Relaxed structures from a DFT study of these cases:
- a (110) superlattice of rock-salt SrO and BaO; 1 and 1 cation planes in turn, stress-free
- rock-salt BaO; stress-free

They can include metastable forms, forms that only their symmetry keeps from distorting, and reference structures, such as a clean host or a free molecule. Many lattices were held, and may come from another functional. Learned potentials proposed many of the starting structures, and made any amorphous part.

A crystal, started in the rock salt structure (BaSrO2), relaxed in r2SCAN+rVV10 with the lattice free:
{"group": "P4mm", "cell": {"a": 3.785, "c": 5.351}, "sites": [["Ba", "1a", 0, 0, 0.4952], ["O", "1a", 0, 0, 0.9965], ["O", "1b", 0.5, 0.5, 0.5026], ["Sr", "1b", 0.5, 0.5, 0.994]]}
